Relaxed structures from a DFT study of Ru(CO)2 adsorbed on Ru(10-11)

They can include metastable forms and reference structures, such as a clean host or a free molecule. Learned potentials proposed many of the starting structures, and made any amorphous part.

A slab (C2O2Ru57), relaxed in rev-vdW-DF2 with the first 28 atoms held:
61
Lattice="9.7555 0 0 -4.8777 9.4871 0 0 0 25" pbc="T T F"
Ru 3.493 0 6
Ru 8.371 1.355 6
Ru 3.493 2.711 6
Ru -1.385 4.066 6
Ru 3.493 5.421 6
Ru -1.385 6.777 6
Ru 3.493 8.132 6
Ru 0.866 0 6.343
Ru 5.743 1.355 6.343
Ru 0.866 2.711 6.343
Ru 5.744 4.066 6.343
Ru 0.866 5.421 6.343
Ru 5.744 6.777 6.343
Ru 0.866 8.132 6.343
Ru 7.241 0 8.058
Ru 2.363 1.355 8.058
Ru 7.241 2.711 8.058
Ru 2.363 4.066 8.058
Ru -2.515 5.421 8.058
Ru 2.363 6.777 8.058
Ru -2.515 8.132 8.058
Ru 4.614 0 8.401
Ru -0.264 1.355 8.401
Ru 4.614 2.711 8.401
Ru -0.264 4.066 8.401
Ru 4.614 5.421 8.401
Ru -0.264 6.777 8.401
Ru 4.614 8.132 8.401
Ru 1.23 0.007 10.145
Ru 1.232 2.716 10.145
Ru 6.108 4.073 10.141
Ru 1.211 5.423 10.148
Ru 6.091 6.787 10.148
Ru 1.231 8.139 10.14
Ru 6.13 1.361 10.176
Ru 3.482 1.361 10.499
Ru -1.389 2.736 10.46
Ru 3.467 4.064 10.483
Ru -1.408 5.432 10.492
Ru 3.469 6.776 10.491
Ru -1.411 8.144 10.485
Ru 3.487 9.47 10.46
Ru 0.137 1.356 12.119
Ru 0.12 4.061 12.146
Ru 5.007 5.426 12.143
Ru 0.132 6.785 12.144
Ru 4.998 8.142 12.144
Ru 5.014 2.728 12.185
Ru 0.137 9.485 12.189
Ru 7.228 4.113 12.429
Ru 2.329 5.435 12.42
Ru -2.544 6.774 12.423
Ru 2.353 8.099 12.427
Ru 7.285 1.362 12.494
Ru 2.342 2.826 12.496
Ru -2.536 9.382 12.498
C 5.768 1.359 13.796
Ru 3.531 1.36 14.053
O 5.523 1.363 15.017
C 2.089 1.377 15.289
O 1.199 1.387 16.026

A slab (C2O2Ru57), relaxed in rev-vdW-DF2 with the first 28 atoms held:
61
Lattice="9.7555 0 0 -4.8777 9.4871 0 0 0 25" pbc="T T F"
Ru 3.493 0 6
Ru 8.371 1.355 6
Ru 3.493 2.711 6
Ru -1.385 4.066 6
Ru 3.493 5.421 6
Ru -1.385 6.777 6
Ru 3.493 8.132 6
Ru 0.866 0 6.343
Ru 5.743 1.355 6.343
Ru 0.866 2.711 6.343
Ru 5.744 4.066 6.343
Ru 0.866 5.421 6.343
Ru 5.744 6.777 6.343
Ru 0.866 8.132 6.343
Ru 7.241 0 8.058
Ru 2.363 1.355 8.058
Ru 7.241 2.711 8.058
Ru 2.363 4.066 8.058
Ru -2.515 5.421 8.058
Ru 2.363 6.777 8.058
Ru -2.515 8.132 8.058
Ru 4.614 0 8.401
Ru -0.264 1.355 8.401
Ru 4.614 2.711 8.401
Ru -0.264 4.066 8.401
Ru 4.614 5.421 8.401
Ru -0.264 6.777 8.401
Ru 4.614 8.132 8.401
Ru 1.229 0.007 10.145
Ru 1.233 2.716 10.145
Ru 6.108 4.074 10.14
Ru 1.21 5.423 10.148
Ru 6.091 6.787 10.148
Ru 1.23 8.14 10.142
Ru 6.13 1.36 10.176
Ru 3.482 1.36 10.499
Ru -1.39 2.735 10.462
Ru 3.466 4.064 10.483
Ru -1.408 5.432 10.493
Ru 3.468 6.775 10.491
Ru -1.41 8.144 10.485
Ru 3.488 9.468 10.459
Ru 0.136 1.356 12.119
Ru 0.121 4.061 12.146
Ru 5.007 5.427 12.143
Ru 0.131 6.785 12.144
Ru 4.998 8.143 12.144
Ru 5.015 2.727 12.185
Ru 0.134 9.484 12.189
Ru 7.229 4.115 12.429
Ru 2.33 5.434 12.42
Ru -2.544 6.774 12.423
Ru 2.351 8.101 12.427
Ru 7.284 1.361 12.495
Ru 2.342 2.824 12.496
Ru -2.535 9.383 12.498
C 5.772 1.431 13.8
Ru 3.535 1.361 14.053
O 5.527 1.421 15.02
C 2.095 1.302 15.29
O 1.207 1.271 16.029

A slab (C2O2Ru57), relaxed in rev-vdW-DF2 with the first 28 atoms held:
61
Lattice="9.7555 0 0 -4.8777 9.4871 0 0 0 25" pbc="T T F"
Ru 3.493 0 6
Ru 8.371 1.355 6
Ru 3.493 2.711 6
Ru -1.385 4.066 6
Ru 3.493 5.421 6
Ru -1.385 6.777 6
Ru 3.493 8.132 6
Ru 0.866 0 6.343
Ru 5.743 1.355 6.343
Ru 0.866 2.711 6.343
Ru 5.744 4.066 6.343
Ru 0.866 5.421 6.343
Ru 5.744 6.777 6.343
Ru 0.866 8.132 6.343
Ru 7.241 0 8.058
Ru 2.363 1.355 8.058
Ru 7.241 2.711 8.058
Ru 2.363 4.066 8.058
Ru -2.515 5.421 8.058
Ru 2.363 6.777 8.058
Ru -2.515 8.132 8.058
Ru 4.614 0 8.401
Ru -0.264 1.355 8.401
Ru 4.614 2.711 8.401
Ru -0.264 4.066 8.401
Ru 4.614 5.421 8.401
Ru -0.264 6.777 8.401
Ru 4.614 8.132 8.401
Ru 1.212 0.009 10.143
Ru 6.103 1.367 10.144
Ru 1.231 2.717 10.146
Ru 1.234 5.43 10.144
Ru 6.101 6.777 10.144
Ru 1.21 8.136 10.142
Ru 6.114 4.072 10.159
Ru 8.351 0.008 10.485
Ru 3.468 1.363 10.483
Ru 8.357 2.717 10.491
Ru 3.491 4.07 10.492
Ru -1.398 5.426 10.491
Ru 3.466 6.78 10.482
Ru -1.407 8.135 10.486
Ru 5.007 0.012 12.139
Ru 0.131 1.36 12.146
Ru 0.189 4.069 12.138
Ru 0.129 6.78 12.145
Ru 5.006 8.13 12.141
Ru 5.016 2.7 12.2
Ru 5.015 5.442 12.197
Ru 7.24 1.325 12.425
Ru -2.52 6.82 12.426
Ru 2.331 8.153 12.411
Ru -2.546 9.476 12.416
Ru 2.352 2.584 12.496
Ru 7.343 4.073 12.471
Ru 2.354 5.562 12.493
C 5.544 4.062 13.784
Ru 3.507 4.073 14.063
O 6.529 4.067 14.553
C 1.933 4.128 15.171
O 1.056 4.159 15.923

A slab (C2O2Ru57), relaxed in rev-vdW-DF2 with the first 28 atoms held:
61
Lattice="9.7555 0 0 -4.8777 9.4871 0 0 0 25" pbc="T T F"
Ru 3.493 0 6
Ru 8.371 1.355 6
Ru 3.493 2.711 6
Ru -1.385 4.066 6
Ru 3.493 5.421 6
Ru -1.385 6.777 6
Ru 3.493 8.132 6
Ru 0.866 0 6.343
Ru 5.743 1.355 6.343
Ru 0.866 2.711 6.343
Ru 5.744 4.066 6.343
Ru 0.866 5.421 6.343
Ru 5.744 6.777 6.343
Ru 0.866 8.132 6.343
Ru 7.241 0 8.058
Ru 2.363 1.355 8.058
Ru 7.241 2.711 8.058
Ru 2.363 4.066 8.058
Ru -2.515 5.421 8.058
Ru 2.363 6.777 8.058
Ru -2.515 8.132 8.058
Ru 4.614 0 8.401
Ru -0.264 1.355 8.401
Ru 4.614 2.711 8.401
Ru -0.264 4.066 8.401
Ru 4.614 5.421 8.401
Ru -0.264 6.777 8.401
Ru 4.614 8.132 8.401
Ru 6.101 4.064 10.14
Ru 1.213 5.425 10.145
Ru 6.091 6.786 10.145
Ru 1.223 8.147 10.142
Ru 6.108 1.36 10.165
Ru 1.232 2.729 10.159
Ru -3.643 9.482 10.151
Ru 3.492 4.092 10.444
Ru 8.371 0.015 10.507
Ru 3.487 1.363 10.484
Ru 8.357 2.713 10.495
Ru -1.41 5.421 10.482
Ru 3.466 6.791 10.487
Ru -1.395 8.131 10.469
Ru 5.006 5.42 12.133
Ru 0.136 6.786 12.136
Ru 0.165 1.356 12.214
Ru 4.97 2.74 12.212
Ru 0.102 4.105 12.154
Ru 4.999 8.104 12.154
Ru 0.116 9.472 12.215
Ru 7.221 4.099 12.414
Ru 2.332 5.432 12.409
Ru -2.543 6.765 12.413
Ru 2.359 8.111 12.419
Ru 7.305 1.371 12.478
Ru 2.373 2.846 12.494
Ru -2.488 9.342 12.466
C 1.252 1.612 13.808
C 5.562 1.298 13.864
Ru 3.623 1.345 14.104
O 6.584 1.316 14.581
O 1.679 1.462 14.974

A slab (C2O2Ru57), relaxed in rev-vdW-DF2 with the first 28 atoms held:
61
Lattice="9.7555 0 0 -4.8777 9.4871 0 0 0 25" pbc="T T F"
Ru 3.493 0 6
Ru 8.371 1.355 6
Ru 3.493 2.711 6
Ru -1.385 4.066 6
Ru 3.493 5.421 6
Ru -1.385 6.777 6
Ru 3.493 8.132 6
Ru 0.866 0 6.343
Ru 5.743 1.355 6.343
Ru 0.866 2.711 6.343
Ru 5.744 4.066 6.343
Ru 0.866 5.421 6.343
Ru 5.744 6.777 6.343
Ru 0.866 8.132 6.343
Ru 7.241 0 8.058
Ru 2.363 1.355 8.058
Ru 7.241 2.711 8.058
Ru 2.363 4.066 8.058
Ru -2.515 5.421 8.058
Ru 2.363 6.777 8.058
Ru -2.515 8.132 8.058
Ru 4.614 0 8.401
Ru -0.264 1.355 8.401
Ru 4.614 2.711 8.401
Ru -0.264 4.066 8.401
Ru 4.614 5.421 8.401
Ru -0.264 6.777 8.401
Ru 4.614 8.132 8.401
Ru 1.219 0.01 10.148
Ru 6.111 1.358 10.143
Ru 1.231 2.718 10.15
Ru 1.22 5.425 10.141
Ru 6.102 6.778 10.148
Ru 1.212 8.134 10.149
Ru 6.108 4.081 10.152
Ru 8.349 0.005 10.484
Ru 3.475 1.373 10.49
Ru 8.351 2.711 10.479
Ru 3.478 4.065 10.492
Ru -1.402 5.427 10.486
Ru 3.472 6.777 10.482
Ru -1.409 8.137 10.485
Ru 0.136 1.357 12.136
Ru 0.141 4.064 12.132
Ru 0.123 6.782 12.141
Ru 5.01 8.136 12.141
Ru 0.133 9.474 12.135
Ru 4.991 5.43 12.182
Ru 5.053 2.681 12.266
Ru 2.329 0.004 12.421
Ru 7.279 1.316 12.433
Ru 7.278 4.109 12.435
Ru -2.545 6.789 12.427
Ru 2.335 8.136 12.414
Ru 2.338 2.647 12.499
Ru 2.353 5.527 12.481
C 5.177 2.483 14.138
Ru 3.58 4.131 14.089
C 2.337 5.011 15.214
O 5.283 2.33 15.305
O 1.588 5.489 15.957
